Relaxed structures: Fm-3m LaS(100) on P63/mmc AuSn(10-10)

6 cells of LaS(100) on 4 of AuSn(10-10), with [001] along [0001]; the film is strained by −1.5% and −4.8% in the plane and +1.0% along its normal. The learned potential PET-MAD placed the film on the substrate, for up to three pairs of terminations. DFT then relaxed up to 6 Å on each side of the interface, with the rest of the substrate held and the rest of the film rigid, and the same atoms of each slab alone.

The interface (32 Au, 24 La, 24 S and 32 Sn atoms), relaxed in r2SCAN+rVV10:
112
Lattice="0 5.5855 0 -17.3372 0 0 0 0 38.4" pbc="T T F"
Sn -17.318 1.395 6.597
Sn -12.983 1.395 6.597
Sn -8.649 1.395 6.597
Sn -4.315 1.395 6.597
Au -15.15 2.8 7.739
Au -10.816 2.8 7.739
Au -6.482 2.8 7.739
Au -2.148 2.8 7.739
Au -15.153 5.575 7.747
Au -10.818 5.575 7.747
Au -6.484 5.575 7.747
Au -2.15 5.575 7.747
Sn -17.319 4.188 8.853
Sn -12.985 4.188 8.853
Sn -8.65 4.188 8.853
Sn -4.316 4.188 8.853
Sn -15.17 1.397 10.236
Sn -10.835 1.397 10.236
Sn -6.501 1.397 10.236
Sn -2.167 1.397 10.236
Au -13.003 0 11.394
Au -8.669 0 11.394
Au -4.334 0 11.394
Au 0 0 11.394
Au -13.003 2.793 11.394
Au -8.669 2.793 11.394
Au -4.334 2.793 11.394
Au 0 2.793 11.394
Sn -15.17 4.189 12.645
Sn -10.836 4.189 12.645
Sn -6.501 4.189 12.645
Sn -2.167 4.189 12.645
Sn -13.003 1.396 13.897
Sn -8.669 1.396 13.897
Sn -4.334 1.396 13.897
Sn 0 1.396 13.897
Au -15.13 0.005 15.126
Au -10.86 0.006 15.144
Au -6.477 0.006 15.145
Au -2.207 0.004 15.125
Au -15.121 2.792 15.128
Au -10.863 2.796 15.14
Au -6.477 2.796 15.137
Au -2.214 2.791 15.126
Sn 0 4.179 16.173
Sn -8.669 4.193 16.303
Sn -12.999 4.188 16.446
Sn -4.337 4.185 16.438
Sn -10.881 1.421 17.648
Sn -6.449 1.425 17.647
Sn -15.034 1.427 17.656
Sn -2.288 1.421 17.653
Au -17.327 0.05 18.574
Au -8.663 0.044 18.733
Au -0.001 2.757 18.663
Au -8.666 2.772 18.771
Au -12.965 0.008 18.986
Au -4.366 0.011 18.976
Au -12.971 2.77 19.121
Au -4.346 2.772 19.108
Sn -15.307 4.221 19.77
Sn -2.023 4.234 19.77
Sn -10.748 4.204 19.927
Sn -6.574 4.2 19.919
La -17.321 1.333 21.674
La -11.545 1.374 21.817
La -5.75 1.375 21.809
La -8.649 4.169 22.46
La -14.393 4.137 22.742
S -14.465 1.346 22.808
S -2.829 1.347 22.806
S -8.646 1.375 22.799
La -2.9 4.138 22.756
S -17.316 4.125 22.871
S -11.554 4.158 22.947
S -5.74 4.16 22.943
S -11.534 1.356 25.65
S -8.646 4.154 25.606
S -17.314 1.347 25.677
La -8.645 1.361 25.748
S -5.756 1.357 25.651
S -14.425 4.143 25.709
S -2.866 4.144 25.714
La -14.422 1.35 25.765
La -2.869 1.351 25.765
La -17.314 4.14 25.762
La -11.526 4.149 25.802
La -5.766 4.149 25.8
La -17.314 1.354 28.701
S -14.427 1.355 28.695
La -11.535 1.354 28.701
S -8.648 1.355 28.695
La -5.756 1.354 28.701
S -2.868 1.355 28.695
S -17.316 4.148 28.695
La -14.424 4.147 28.701
S -11.537 4.148 28.695
La -8.645 4.147 28.701
S -5.758 4.148 28.695
La -2.866 4.147 28.701
La -14.427 1.356 31.531
La -8.648 1.356 31.531
La -2.869 1.356 31.531
La -17.317 4.149 31.531
La -11.538 4.149 31.531
La -5.758 4.149 31.531
S -17.317 1.357 31.805
S -11.537 1.357 31.805
S -5.758 1.357 31.805
S -14.427 4.15 31.805
S -8.648 4.15 31.805
S -2.869 4.15 31.805

The strained slab of Fm-3m LaS(100) alone (24 La and 24 S atoms), relaxed in r2SCAN+rVV10:
48
Lattice="0 5.5855 0 -17.3372 0 0 0 0 22.4" pbc="T T F"
S -14.423 1.349 6.605
S -8.644 1.349 6.605
S -2.865 1.349 6.605
S -17.312 4.142 6.605
S -11.533 4.142 6.605
S -5.754 4.142 6.605
La -17.312 1.349 6.886
La -11.533 1.349 6.886
La -5.754 1.349 6.886
La -14.423 4.142 6.886
La -8.644 4.142 6.886
La -2.865 4.142 6.886
S -17.312 1.348 9.739
La -14.422 1.348 9.667
S -11.532 1.348 9.738
La -8.643 1.348 9.667
S -5.753 1.348 9.739
La -2.864 1.348 9.667
La -17.312 4.141 9.667
S -14.422 4.141 9.739
La -11.533 4.141 9.667
S -8.643 4.141 9.739
La -5.754 4.141 9.667
S -2.864 4.141 9.738
La -17.31 1.347 12.67
S -14.423 1.347 12.664
La -11.531 1.347 12.67
S -8.644 1.347 12.664
La -5.752 1.347 12.67
S -2.865 1.347 12.664
S -17.312 4.14 12.664
La -14.42 4.139 12.67
S -11.533 4.14 12.664
La -8.641 4.139 12.67
S -5.754 4.14 12.664
La -2.862 4.139 12.67
La -14.423 1.349 15.501
La -8.644 1.349 15.501
La -2.865 1.349 15.501
La -17.313 4.141 15.501
La -11.534 4.141 15.501
La -5.754 4.141 15.501
S -17.312 1.349 15.774
S -11.533 1.349 15.774
S -5.754 1.349 15.774
S -14.423 4.142 15.774
S -8.644 4.142 15.774
S -2.865 4.142 15.774
